Relaxed point defects in ScHf5N4 (C2/m)

Each is one defect in a periodic cell, named by the atoms that it adds and removes. Nearby atoms may have rearranged, and its site needn't be the most stable one. Unless it was free, the lattice is the bulk crystal's, which may come from another functional.

Rh in place of one Hf atom (Hf29N24RhSc6), relaxed in r2SCAN:
60
Lattice="5.2096 -4.8438 6.2962 5.2096 4.8438 6.2962 -3.1993 0 12.6114" pbc="T T T"
Hf 1.728 -1.583 2.115
Hf 1.728 1.583 2.115
Hf 3.491 -3.209 4.24
Hf 3.491 3.209 4.24
N 3.049 -1.661 5.715
N 3.049 1.661 5.715
Sc 5.201 -1.611 6.285
Sc -1.591 0 6.297
Sc 5.201 1.611 6.285
N 0.594 0 6.73
Hf 2.766 0 7.106
N 4.801 -3.215 7.876
N 4.811 0 7.852
N 4.801 3.215 7.876
Hf 0.274 -1.614 8.288
Hf 0.274 1.614 8.288
Hf 4.264 -1.622 9.409
Hf 4.264 1.622 9.409
Hf -2.253 0 9.496
Hf 1.733 0 10.632
N 3.906 -3.226 11.004
N 3.907 0 10.985
N 3.906 3.226 11.004
Hf 6.095 -3.256 11.5
Hf 6.048 0 11.539
Hf 6.095 3.256 11.5
N 8.281 0 11.988
N 1.45 -1.599 12.164
N 1.45 1.599 12.164
Sc 3.609 -1.619 12.606
Sc 10.406 0 12.619
Sc 3.609 1.619 12.606
N 5.762 -1.62 13.036
N 5.762 1.62 13.036
N -1.071 0 13.246
Hf 7.929 -1.582 13.521
Hf 7.929 1.582 13.521
Hf 1.162 -3.227 13.671
Hf 1.14 0 13.73
Hf 1.162 3.227 13.671
N 3.316 -3.23 14.217
N 3.295 0 14.238
N 3.316 3.23 14.217
Hf 5.482 0 14.601
Hf 9.454 0 15.73
Hf 2.892 -1.601 15.798
Hf 2.892 1.601 15.798
Rh 0.376 0 16.626
Hf 6.955 -1.615 16.908
Hf 6.955 1.615 16.908
N 2.403 -3.217 17.331
N 2.493 0 17.282
N 2.403 3.217 17.331
Hf 4.483 -3.227 18.033
Hf 4.508 0 18.011
Hf 4.483 3.227 18.033
N 6.675 0 18.461
N 4.129 -1.619 19.503
N 4.129 1.619 19.503
Hf 3.746 0 20.975
